Relaxed structures from a DFT study of P on In's site near the interface of HfO2 on In-terminated InP(001)

They can include metastable forms and reference structures, such as a clean host or a free molecule. Learned potentials proposed many of the starting structures, and made any amorphous part.

A periodic cell (H4Hf80In95O182P81, charge +1, net moment 1 μB), relaxed in HSE06:
442
Lattice="11.8136 11.8136 0 -11.8136 11.8136 0 -0.8021 0.7051 27.9106" pbc="T T T"
H 9.49 10.513 0.127
O 1.352 1.623 0.22
In -2.683 5.618 0.184
In -0.11 8.839 0.234
H -2.279 10.502 0.199
O 1.321 13.45 0.214
In -2.692 17.432 0.204
In -6.531 9.328 0.268
In 5.282 9.34 0.28
In -0.093 20.652 0.265
In -3.072 12.006 0.61
In 8.719 11.99 0.637
In -0.28 3.118 0.756
In -0.261 14.961 0.785
In 2.719 11.979 1.143
In -9.079 11.966 1.156
P -4.654 16.314 1.533
P 7.172 16.315 1.532
P -1.756 7.508 1.646
P 4.028 7.577 1.619
P 4.028 19.391 1.628
P 1.32 4.829 1.679
P 1.332 16.668 1.698
P -1.757 19.325 1.662
P -4.881 10.575 1.792
P 6.931 10.56 1.821
P -7.497 13.739 1.878
P 4.312 13.736 1.878
P 1.048 10.381 1.992
P 1.057 22.192 2.029
P -1.798 13.527 2.144
P 10.021 13.501 2.155
In 5.634 6.075 3.002
In 5.636 17.881 2.995
In -3.337 9.013 3.099
In 8.479 9.004 3.136
In -0.261 6.085 3.214
In -0.263 17.907 3.239
In 2.634 3.339 3.251
In 2.659 8.932 3.325
In 2.643 15.157 3.253
In -6.215 12.039 3.356
In 5.591 12.039 3.361
In -3.382 15.032 3.376
In 8.434 15.015 3.369
In 2.661 20.73 3.357
In -0.32 11.969 3.464
In 11.494 11.962 3.505
P -4.782 7.529 4.606
P 7.033 7.517 4.636
P -1.801 4.667 4.732
P 4.187 4.729 4.7
P -1.882 10.434 4.722
P 1.238 13.536 4.725
P 4.2 16.532 4.704
P 1.24 1.73 4.758
P 1.137 7.539 4.787
P 9.931 10.424 4.761
P -7.732 10.531 4.77
P 4.083 10.517 4.758
P -4.768 13.496 4.848
P -1.808 16.491 4.751
P 1.147 19.331 4.827
P 7.044 13.488 4.85
In -0.324 3.168 6.204
In -3.329 6.099 6.159
In 2.67 6.12 6.225
In -6.219 9.011 6.157
In 5.599 9.018 6.174
In -0.339 9.056 6.201
In -3.254 11.97 6.227
In 2.637 12.027 6.225
In -6.264 15.018 6.231
In -0.316 14.969 6.184
In 5.544 14.997 6.239
In -3.314 17.926 6.216
In -0.345 20.84 6.241
In -9.181 12.027 6.262
In 8.528 11.957 6.255
In 2.671 17.877 6.256
P -1.844 7.568 7.623
P 1.137 4.685 7.693
P 4.103 7.605 7.722
P -4.749 10.489 7.669
P 7.046 10.474 7.713
P 1.126 10.558 7.667
P 10.045 13.448 7.683
P -7.726 13.548 7.717
P -1.771 13.464 7.68
P 4.084 13.508 7.71
P 1.172 16.384 7.712
P -4.786 16.454 7.734
P 7.042 16.454 7.707
P -1.815 19.363 7.697
P 4.115 19.403 7.707
P 1.126 22.352 7.699
In -0.396 6.153 9.138
In -3.311 8.964 9.121
In -6.214 12.019 9.086
In 5.536 11.981 9.134
In -3.279 14.931 9.137
In 8.53 14.921 9.112
In -0.323 17.885 9.147
In 2.594 3.221 9.177
In 5.54 6.113 9.224
In 2.623 9.125 9.156
In 11.482 11.981 9.222
In -0.268 12.053 9.194
In 5.532 17.891 9.194
In -3.261 20.826 9.187
In 2.592 20.86 9.165
In 2.583 14.891 9.252
P -7.711 10.579 10.549
P 1.135 1.73 10.639
P -1.79 4.598 10.579
P -1.709 10.385 10.575
P -4.723 13.405 10.62
P 7.071 13.419 10.578
P -1.785 16.386 10.595
P 1.106 19.386 10.649
P 3.929 4.761 10.722
P -4.759 7.55 10.65
P 0.957 7.8 10.67
P 4.023 10.605 10.669
P 4.001 16.47 10.687
P -4.721 19.351 10.664
P -1.742 22.232 10.697
P 1.2 13.385 10.812
P -0.006 9.527 11.725
In -3.266 6.02 12.041
In -6.261 9.104 12.003
In 5.571 9.09 11.978
In 8.527 11.895 12.046
In -9.164 12.058 12.021
In 5.54 14.907 11.959
In -6.311 14.951 11.956
In -0.277 3.251 12.129
In -3.182 11.893 12.09
In -0.302 14.997 12.133
In -3.241 17.816 12.11
In 2.47 17.926 12.219
In 2.393 6.3 12.307
In -0.344 20.723 12.299
In 2.523 11.809 12.491
P 9.99 13.487 13.413
P -4.83 16.334 13.443
P 7.016 16.347 13.437
P -7.745 7.724 13.51
P 4.072 7.784 13.54
P -10.513 10.54 13.506
P -1.734 13.383 13.502
P -4.773 10.493 13.553
P 7.027 10.483 13.556
P -7.69 13.498 13.569
P 4.203 13.495 13.595
P -1.833 19.147 13.733
P 0.897 4.801 13.782
P -0.276 8.677 13.766
P 0.924 16.555 13.767
P -1.965 7.255 13.911
In 0.247 12.077 14.581
O -0.802 9.911 14.684
In 2.813 15.22 14.735
In -9.003 15.293 14.746
In 5.542 17.91 14.722
In -0.472 23.672 14.696
In 2.998 9.766 14.754
In -3.466 14.669 14.79
In 8.322 14.696 14.841
In -6.224 17.974 14.759
In -3.687 8.755 15.011
In -6.07 12.142 15.028
In 5.808 12.147 15.041
In -3.419 20.705 14.984
In -8.842 9.41 15.075
O -1.64 21.997 15.172
O 3.971 5.103 15.583
O 3.958 16.884 15.586
In -0.791 5.919 15.821
O -2.336 16.11 15.842
In -0.801 17.811 15.755
O -2.328 4.263 15.909
O -4.846 7.164 15.901
O -4.619 13.318 15.893
O -4.767 19.003 15.858
H 1.766 9.594 15.96
O -7.324 10.653 15.99
O 4.524 10.675 15.999
O 7.247 13.314 15.951
H 2.201 20.759 16.535
O -0.272 11.819 16.589
O -0.324 7.913 16.661
O -0.39 19.745 16.72
O -9.291 14.929 16.794
O 2.515 14.868 16.796
O -0.216 23.635 16.752
O -3.011 9.178 16.931
Hf -0.951 9.867 16.91
Hf -1.105 21.664 17.047
O 0.963 5.62 17.142
O 0.94 17.448 17.119
O -3.211 20.846 17.142
Hf 3.152 5.148 17.436
Hf 3.081 16.902 17.412
O -6.756 12.965 17.602
O 5.077 12.973 17.642
O -4.826 15.428 17.686
O 6.999 15.431 17.743
Hf -2.899 15.892 17.739
Hf -2.887 4.069 17.81
O 2.961 7.197 17.773
O -4.981 11.232 17.76
O 6.825 11.235 17.817
Hf -4.646 19.224 17.841
O -1.538 5.738 17.909
Hf -4.701 7.362 17.895
Hf -6.968 10.858 17.938
Hf 4.843 10.867 17.936
O -2.713 13.843 17.864
O -0.052 14.616 17.919
O -1.564 17.553 17.874
O 2.989 18.9 17.855
O -0.023 2.795 17.983
O 9.112 13.856 17.951
Hf -4.724 13.337 18.118
Hf 0.961 7.517 18.23
O -6.004 8.814 18.209
Hf 7.105 13.32 18.181
Hf -8.426 13.837 18.229
Hf 0.966 19.354 18.221
O 5.803 8.804 18.269
O 0.608 9.535 18.266
O -1.946 11.058 18.259
O 9.757 11.104 18.332
Hf -0.906 12.882 18.331
Hf 3.406 13.833 18.253
O -7.426 15.671 18.348
O 4.384 15.693 18.348
O -6.394 18.121 18.327
O 0.601 21.35 18.328
Hf -0.892 1.062 18.393
O -8.878 11.781 18.41
O 2.935 11.789 18.399
O -6.338 6.322 18.456
Hf 0.092 4.528 18.811
Hf 0.054 16.343 18.772
O -3.988 17.427 18.881
O -3.969 5.602 18.956
Hf -3.644 10.199 18.97
Hf 8.107 10.168 19.053
O 2.051 4.927 19.222
O -3.289 8.012 19.246
O 2.021 16.641 19.192
Hf -7.607 7.668 19.446
Hf 4.228 7.684 19.398
Hf -5.831 16.381 19.43
O -3.329 19.788 19.385
O -7.824 9.772 19.525
O 3.975 9.789 19.524
Hf 5.975 16.348 19.472
O -1.868 4.175 19.613
O -11.37 11.881 19.62
O 0.447 11.885 19.556
O -1.909 15.96 19.563
Hf -9.943 10.44 19.671
Hf 1.871 10.444 19.662
O -5.513 14.403 19.828
O -0.231 18.654 19.845
O -0.232 6.854 19.877
O 2.127 8.188 19.925
O -4.072 12.276 19.853
O 7.723 12.275 19.924
O 6.28 14.383 19.867
O 2.133 19.99 19.949
Hf -2.294 6.33 19.997
Hf -2.307 18.127 19.966
O -8.744 14.286 20.142
O 3.086 14.286 20.164
O -1.413 13.3 20.448
O -1.406 1.489 20.527
O 4.164 5.618 20.5
O 4.107 17.42 20.548
O -4.991 9.817 20.571
O -2.312 10.139 20.574
O -2.328 21.944 20.633
O 6.794 9.824 20.651
O -6.803 12.11 20.654
O 5.008 12.114 20.717
O 0.337 4.039 20.781
O 0.292 15.861 20.756
Hf 2.341 4.307 21.171
Hf -0.851 11.479 21.221
Hf 2.291 16.112 21.154
O 4.836 8.002 21.349
O 0.546 9.899 21.312
O 0.551 21.706 21.347
Hf -0.86 23.279 21.269
O -6.956 7.999 21.375
Hf -6.812 10.223 21.417
Hf 4.961 10.213 21.433
Hf -5.046 13.213 21.376
Hf 6.765 13.216 21.437
Hf -1.587 15.094 21.439
Hf -1.562 3.29 21.478
O -8.971 11.087 21.486
O 2.824 11.101 21.477
O -5.31 16.825 21.464
O 6.479 16.807 21.493
O -2.508 5.236 21.716
Hf 1.003 7.8 21.719
O -2.511 17.033 21.694
Hf 0.993 19.61 21.734
Hf -8.424 13.071 21.756
Hf 3.391 13.082 21.784
O -3.574 14.551 22.034
O 8.249 14.572 22.05
Hf -3.6 9.899 22.092
Hf 8.202 9.912 22.157
O -9.81 14.494 22.321
O 1.981 14.502 22.319
Hf 5.004 17.941 22.346
Hf -6.79 17.952 22.32
O 1.83 5.982 22.355
O 1.816 17.782 22.368
O -3.599 7.981 22.482
O -6.794 13.909 22.516
O -3.627 19.812 22.541
O -5.099 11.387 22.573
O 6.737 11.428 22.639
O -11.373 12.262 22.619
O 0.429 12.268 22.586
O 5.012 13.931 22.556
O -2.129 11.199 22.809
O -0.445 7.73 22.943
O 9.686 11.198 22.862
O 2.309 8.771 22.959
O -0.45 19.538 22.963
O 2.3 20.566 22.981
O -7.88 16.344 23.053
O 3.935 16.352 23.135
O -0.594 3.373 23.233
Hf -3.939 4.622 23.163
O -0.627 15.161 23.197
Hf -3.941 16.437 23.151
Hf -10.18 10.684 23.261
Hf 1.621 10.691 23.253
O -7.176 10.175 23.407
O 4.648 10.178 23.422
O -9.075 12.559 23.746
O 2.71 12.554 23.748
O -5.293 17.87 23.849
Hf 0.772 2.066 23.905
O -5.286 6.072 23.857
Hf 0.74 13.884 23.894
O 4.03 6.798 24.117
O 4.033 18.62 24.137
O -3.775 9.852 24.235
O -2.721 5.958 24.312
O 8.033 9.863 24.306
O -0.054 10.028 24.298
O -5.245 15.089 24.324
O -2.73 17.77 24.312
O -0.048 21.84 24.323
Hf 2.215 5.682 24.404
Hf -7.189 14.818 24.397
Hf 4.642 14.833 24.438
O 6.587 15.088 24.365
Hf 2.213 17.488 24.413
Hf -3.765 7.756 24.473
Hf -3.77 19.573 24.512
O -2.823 3.464 24.581
Hf -5.567 10.885 24.601
Hf 6.245 10.916 24.636
O -2.844 15.277 24.59
O 2.194 3.602 24.679
O -0.976 12.716 24.74
O 2.148 15.413 24.681
O -0.972 0.91 24.76
O 0.175 5.912 24.815
O -5.811 8.477 24.783
O 5.991 8.454 24.796
Hf -8.071 8.807 24.787
Hf 3.744 8.804 24.786
Hf -1.933 10.807 24.793
O 0.166 17.717 24.837
Hf -1.923 22.618 24.836
Hf -0.111 8.053 24.913
O -6.596 12.721 24.921
O 5.192 12.72 24.943
Hf -0.107 19.863 24.93
O -9.343 10.373 25.114
O 2.465 10.37 25.107
Hf -1.389 4.694 25.22
O -3.86 12.042 25.238
Hf -1.414 16.514 25.239
O 1.96 7.614 25.257
O 7.953 12.069 25.277
O 1.963 19.421 25.279
O -2.018 8.588 25.374
O -2.011 20.396 25.404
Hf -3.986 13.966 25.598
Hf 7.87 13.989 25.64
Hf -6.31 6.554 25.716
Hf -6.32 18.352 25.706
Hf -8.411 12.095 25.772
Hf 3.378 12.093 25.776
O -0.1 15.042 25.845
O -0.066 3.244 25.86
O 1.422 13.045 25.913
O -10.377 13.052 25.897
O -6.834 16.418 25.968
O 5 16.436 26.001
O -6.972 10.447 26.109
O 4.829 10.437 26.121
O -4.458 6.887 26.392
O -8.094 14.2 26.394
O 3.707 14.218 26.398
O -4.472 18.673 26.406
Hf -0.6 1.212 26.644
O 4.156 7.743 26.631
O -7.639 7.769 26.642
Hf -0.628 13.024 26.632
O 2.225 5.247 26.677
Hf -9.956 15.097 26.662
Hf 1.835 15.094 26.656
O 2.228 17.053 26.687
O -1.158 11.077 26.752
O -1.138 22.899 26.788
O -2.418 13.837 26.951
O 9.444 13.883 26.98
O 0.226 8.218 27.072
O 0.231 20.033 27.092
O -2.017 5.066 27.163
O -2.019 16.882 27.181
O -5.076 14.07 27.294
O 6.751 14.079 27.32
In 2.033 7.19 27.484
In 2.034 18.998 27.497
O -8.693 11.607 27.747
O 3.12 11.616 27.754
In -6.679 15.285 27.815
In 5.133 15.289 27.834

A periodic cell (H4Hf80In95O182P81), relaxed in HSE06:
442
Lattice="11.8136 11.8136 0 -11.8136 11.8136 0 -0.8021 0.7051 27.9106" pbc="T T T"
O 1.354 1.631 0.227
In -2.656 5.61 0.172
O 1.337 13.453 0.222
In -2.665 17.425 0.176
In -0.094 8.851 0.253
In -6.513 9.356 0.276
In 5.299 9.356 0.281
In -0.079 20.671 0.271
H -2.108 10.533 0.429
H 9.782 10.549 0.52
In -2.998 12.042 0.628
In 8.849 12.046 0.649
In -0.208 3.185 0.762
In -0.218 15 0.765
In 2.742 11.995 1.147
In -9.059 11.992 1.154
P -4.628 16.328 1.522
P 7.202 16.336 1.529
P -1.731 7.501 1.645
P 4.062 7.59 1.615
P -1.73 19.318 1.639
P 4.066 19.411 1.621
P 1.39 4.877 1.691
P 6.999 10.595 1.742
P 1.382 16.703 1.673
P -4.832 10.598 1.761
P -7.469 13.754 1.877
P 4.343 13.755 1.859
P 1.082 10.392 1.999
P 1.097 22.211 2.022
P -1.72 1.781 2.174
P -1.743 13.583 2.154
In -6.116 6.113 2.984
In 5.68 6.098 2.989
In -3.291 9.038 3.079
In 8.53 9.039 3.08
In -0.216 6.114 3.219
In 2.699 15.202 3.23
In -0.213 17.94 3.214
In 2.686 3.364 3.259
In 2.71 8.954 3.321
In -6.167 12.054 3.335
In 5.669 12.065 3.306
In 2.726 20.774 3.343
In -3.35 15.067 3.368
In 8.485 15.083 3.375
In -0.277 11.998 3.453
In 11.551 12.005 3.481
P 7.094 7.55 4.594
P -4.715 7.561 4.611
P 4.243 4.751 4.697
P -1.834 10.456 4.706
P 9.99 10.451 4.712
P 4.16 10.552 4.715
P 1.295 13.576 4.69
P -1.763 16.532 4.718
P 4.26 16.576 4.676
P 1.294 1.758 4.761
P -1.743 4.71 4.753
P 1.193 7.561 4.785
P -7.656 10.545 4.775
P -4.722 13.507 4.83
P 7.106 13.516 4.815
P 1.196 19.379 4.788
In 5.662 9.041 6.13
In -0.267 15.013 6.133
In -0.268 3.198 6.216
In 2.716 6.128 6.222
In -3.251 6.157 6.187
In -6.13 9.04 6.183
In -0.287 9.079 6.188
In -9.123 12.041 6.247
In -3.217 11.979 6.215
In 8.613 11.994 6.205
In 2.723 12.079 6.168
In -6.213 15.026 6.218
In 5.627 15.05 6.199
In -3.26 17.965 6.185
In 2.748 17.96 6.207
In -0.296 20.875 6.209
P 7.141 10.492 7.639
P 1.212 10.604 7.598
P -1.727 13.508 7.614
P 1.204 16.493 7.613
P -4.697 4.671 7.696
P 1.189 4.71 7.711
P -7.617 7.612 7.712
P -1.753 7.611 7.66
P 4.176 7.623 7.677
P -4.637 10.483 7.715
P -7.662 13.543 7.701
P 10.096 13.468 7.676
P 4.162 13.565 7.655
P -4.719 16.475 7.693
P -1.77 19.403 7.669
P 1.181 22.364 7.679
In 5.684 12.046 9.02
In 2.689 9.156 9.08
In -6.159 12.008 9.078
In -0.197 12.108 9.085
In -3.225 14.949 9.104
In 8.613 14.972 9.121
In 2.683 15.074 9.096
In -0.277 17.935 9.122
In 2.643 3.203 9.153
In -6.145 6.143 9.215
In 5.605 6.123 9.18
In -0.319 6.192 9.198
In -3.149 9.011 9.232
In -3.211 20.856 9.169
In 2.654 20.88 9.154
In -0.279 23.801 9.206
P 4.202 10.618 10.502
P -1.75 4.633 10.608
P -1.46 10.483 10.62
P -7.64 10.565 10.553
P -4.652 13.406 10.578
P -10.623 13.529 10.622
P 7.126 13.453 10.561
P 1.209 13.629 10.57
P -1.753 16.431 10.56
P -4.682 19.375 10.634
P 1.152 19.415 10.637
P 4.029 4.731 10.656
P -4.607 7.535 10.715
P 1.11 7.862 10.667
P 4.078 16.526 10.651
P -1.706 22.251 10.691
In 2.708 12.108 11.905
In -6.254 14.916 11.924
In 5.528 14.887 11.938
In -6.165 9.085 12.005
In 5.634 9.12 11.97
P -0.187 9.17 11.989
In 8.576 11.93 12.043
In -9.107 12.047 12.009
In -0.213 3.26 12.106
In -3.155 11.865 12.054
In -0.232 15.094 12.101
In -3.216 17.837 12.092
In 2.47 6.208 12.213
In 2.545 17.969 12.198
In -3.19 5.963 12.26
In -0.309 20.738 12.297
P 1.236 10.501 13.179
P -1.759 13.498 13.416
P 10.023 13.512 13.418
P -4.801 16.332 13.413
P -7.673 7.719 13.512
P 4.15 7.719 13.463
P 7.063 10.499 13.549
P -10.488 10.555 13.501
P -7.597 13.455 13.548
P 6.957 16.266 13.453
P -4.654 10.421 13.551
P 4.13 13.453 13.562
P 0.998 4.785 13.728
P 0.968 16.617 13.742
P -1.813 19.153 13.727
P -1.72 7.189 13.839
In -0.477 11.759 14.63
In -8.938 15.253 14.688
In 2.819 15.255 14.726
In -0.459 23.677 14.697
In -3.488 14.688 14.815
In -6.196 17.93 14.765
In 5.605 17.911 14.777
In 2.939 9.346 14.936
In 8.293 14.654 14.854
In -3.34 8.721 14.985
In -8.813 9.397 15.048
In -5.971 12.055 14.975
In 5.742 12.088 15.021
In -3.411 20.697 14.985
O -1.624 10.126 15.171
O -1.633 21.994 15.161
O 3.983 5.098 15.583
O 3.961 16.888 15.589
In -0.822 17.822 15.779
In -0.951 5.974 15.871
O -4.79 7.11 15.92
O -4.611 13.307 15.899
O 7.173 13.269 15.929
O -2.345 16.116 15.864
O -4.759 18.977 15.868
O -2.37 4.18 15.956
O 4.405 10.619 15.951
O -7.312 10.663 15.964
H 1.919 9.039 16.27
H 2.211 20.78 16.51
O -0.218 11.819 16.697
O -9.315 14.894 16.742
O -0.413 19.748 16.725
O -0.484 7.91 16.835
O 2.492 14.884 16.772
O -0.242 23.639 16.758
Hf -1.121 21.672 17.046
O 0.874 5.621 17.136
Hf -1.115 9.844 17.052
O 0.921 17.451 17.12
O -3.231 20.855 17.133
O -3.235 9.029 17.156
Hf 3.044 5.104 17.387
Hf 3.087 16.915 17.417
O 5.01 12.946 17.602
O -6.781 12.977 17.637
O -4.852 15.43 17.694
O 6.933 15.402 17.728
Hf -2.956 4.04 17.834
O 2.939 7.127 17.803
O -5.028 11.241 17.783
O 6.76 11.217 17.797
Hf -2.921 15.898 17.763
O 2.96 18.916 17.848
Hf -4.67 7.392 17.884
Hf 4.779 10.833 17.899
Hf -7.006 10.87 17.918
O -2.731 13.86 17.889
O -1.581 17.559 17.891
Hf -4.665 19.226 17.851
O -0.045 2.78 17.996
O -1.623 5.714 17.961
O 9.051 13.82 17.957
O -0.056 14.618 17.956
Hf -4.744 13.334 18.138
O -6.045 8.804 18.247
O 5.755 8.804 18.227
Hf 7.038 13.307 18.162
Hf -8.459 13.839 18.22
Hf 3.351 13.824 18.232
Hf 0.946 19.355 18.229
Hf 0.922 7.521 18.257
O 0.636 9.538 18.292
O -2.085 11.121 18.294
O 9.723 11.101 18.322
Hf -0.916 12.88 18.344
O -7.479 15.695 18.329
O 4.346 15.664 18.348
O 0.586 21.353 18.318
Hf -0.935 1.062 18.399
O -8.913 11.787 18.396
O 2.898 11.774 18.406
O -6.368 18.142 18.389
O 5.433 18.126 18.416
Hf 0.025 4.519 18.817
Hf 0.039 16.353 18.785
O -3.996 17.42 18.9
O -4.021 5.58 18.961
Hf -3.733 10.179 19.014
Hf 8.069 10.182 19.041
O 1.997 4.873 19.201
O 2.006 16.66 19.196
Hf -7.6 7.685 19.41
Hf 4.198 7.665 19.399
O -3.349 7.964 19.408
Hf -5.871 16.375 19.428
O -3.351 19.796 19.381
O -7.853 9.792 19.523
O 3.949 9.777 19.521
Hf 5.931 16.359 19.469
O -1.922 4.115 19.632
O -11.405 11.874 19.618
O 0.406 11.873 19.586
O -1.919 15.966 19.582
Hf -9.969 10.441 19.667
Hf 1.842 10.434 19.671
O -5.547 14.403 19.839
O -0.262 6.844 19.898
O -4.123 12.281 19.881
O 7.673 12.254 19.902
O 6.246 14.379 19.866
O -0.249 18.661 19.858
O 2.114 20.002 19.943
Hf -2.345 6.309 20.018
O 2.111 8.165 19.953
Hf -2.331 18.135 19.982
O -8.768 14.28 20.142
O 3.04 14.265 20.152
O -1.442 1.473 20.537
O 4.114 5.591 20.517
O -1.433 13.307 20.493
O 4.113 17.375 20.544
O -5.037 9.819 20.625
O 6.768 9.809 20.646
O -2.347 10.148 20.595
O -2.351 21.952 20.621
O -6.828 12.113 20.701
O 4.979 12.104 20.725
O 0.289 4.042 20.794
O 0.281 15.869 20.772
Hf 2.293 4.301 21.155
Hf -0.881 11.478 21.243
Hf 2.286 16.108 21.151
O 4.816 7.986 21.349
O 0.519 9.891 21.336
O 0.532 21.702 21.349
Hf -0.878 23.271 21.272
O -6.992 7.984 21.359
Hf -6.862 10.217 21.426
Hf 4.936 10.201 21.429
Hf -5.074 13.218 21.398
Hf 6.733 13.205 21.426
Hf -1.599 3.273 21.494
O -9.002 11.093 21.489
O 2.807 11.087 21.495
Hf -1.595 15.102 21.454
O -5.34 16.818 21.468
O 6.467 16.799 21.504
O -2.537 5.202 21.744
Hf 0.968 7.792 21.729
O -2.534 17.035 21.706
Hf 0.988 19.609 21.729
Hf -8.448 13.077 21.763
Hf 3.363 13.07 21.776
O -3.592 14.559 22.044
Hf -3.619 9.897 22.122
Hf 8.186 9.901 22.143
O 8.218 14.544 22.07
O -9.844 14.499 22.323
O 1.963 14.502 22.324
Hf -6.818 17.943 22.32
Hf 4.991 17.938 22.338
O 1.809 5.973 22.361
O 1.82 17.785 22.359
O -3.618 7.98 22.514
O -6.826 13.927 22.531
O -3.625 19.797 22.522
O -5.095 11.41 22.614
O 6.723 11.414 22.64
O -11.391 12.263 22.622
O 0.417 12.267 22.604
O 4.983 13.925 22.55
O -2.145 11.194 22.839
O 9.666 11.195 22.861
O -0.472 7.717 22.967
O 2.28 8.759 22.975
O -0.454 19.532 22.962
O 2.295 20.572 22.977
O -7.901 16.352 23.101
O 3.917 16.353 23.141
Hf -3.971 4.605 23.177
O -0.64 15.188 23.236
Hf -3.965 16.427 23.152
O -0.627 3.384 23.268
Hf -10.196 10.683 23.264
Hf 1.603 10.682 23.261
O -7.188 10.171 23.416
O 4.626 10.161 23.42
O -9.092 12.563 23.751
O 2.706 12.559 23.755
O -5.306 17.875 23.848
Hf 0.751 2.061 23.913
O -5.305 6.065 23.864
Hf 0.736 13.879 23.905
O 4.024 6.807 24.12
O 4.026 18.622 24.132
O -2.742 5.939 24.327
O -3.78 9.845 24.265
O 8.035 9.843 24.285
O -0.069 10.016 24.313
O -5.264 15.085 24.335
O -2.738 17.754 24.306
O -0.061 21.83 24.316
Hf 2.211 5.676 24.401
Hf -7.206 14.82 24.408
Hf 4.609 14.818 24.427
O 6.551 15.075 24.363
Hf 2.213 17.486 24.407
Hf -3.772 7.747 24.493
Hf -3.77 19.558 24.497
O -2.864 3.438 24.613
Hf -5.571 10.879 24.616
Hf 6.238 10.872 24.631
O -2.868 15.26 24.599
O 2.159 3.596 24.684
O 2.143 15.406 24.682
O -0.984 0.906 24.765
O 0.17 5.9 24.822
O -5.82 8.476 24.797
O 5.995 8.471 24.801
Hf -8.084 8.804 24.793
Hf 3.722 8.801 24.793
Hf -1.939 10.796 24.816
O -0.984 12.717 24.754
O 0.167 17.712 24.823
Hf -1.933 22.604 24.831
Hf -0.12 8.04 24.93
O -6.598 12.717 24.936
O 5.205 12.703 24.947
Hf -0.113 19.854 24.93
O -9.356 10.373 25.117
O 2.448 10.37 25.114
Hf -1.394 4.667 25.188
Hf -1.403 16.486 25.191
O 1.953 7.604 25.268
O -3.873 12.019 25.297
O 7.937 12.009 25.329
O 1.956 19.418 25.27
O -2.025 8.574 25.401
O -2.019 20.381 25.4
Hf 7.812 13.948 25.627
Hf -4.009 13.955 25.607
Hf -6.321 6.547 25.716
Hf -6.324 18.356 25.703
Hf -8.419 12.093 25.771
Hf 3.382 12.088 25.773
O -0.092 3.227 25.886
O -10.389 13.043 25.905
O 1.418 13.041 25.914
O -0.1 15.037 25.866
O -6.836 16.426 25.985
O 4.986 16.433 26.007
O -6.988 10.438 26.113
O 4.81 10.423 26.116
O -4.471 6.877 26.403
O -8.104 14.204 26.39
O 3.705 14.206 26.386
O -4.472 18.673 26.396
O 4.152 7.736 26.633
O -7.658 7.752 26.639
Hf -0.624 13.019 26.643
Hf -0.612 1.202 26.651
O 2.223 5.239 26.684
Hf -9.964 15.094 26.663
Hf 1.843 15.092 26.657
O 2.225 17.052 26.679
O -1.148 11.073 26.76
O -1.135 22.883 26.768
O -2.43 13.81 26.961
O 9.394 13.802 26.981
O 0.236 8.222 27.088
O 0.242 20.045 27.091
O -1.991 5.059 27.157
O -1.998 16.876 27.155
O -5.067 14.082 27.314
O 6.758 14.084 27.333
In 2.039 7.185 27.494
In 2.039 19.001 27.497
O -8.677 11.628 27.752
O 3.133 11.626 27.756
In -6.673 15.296 27.82
In 5.149 15.298 27.831
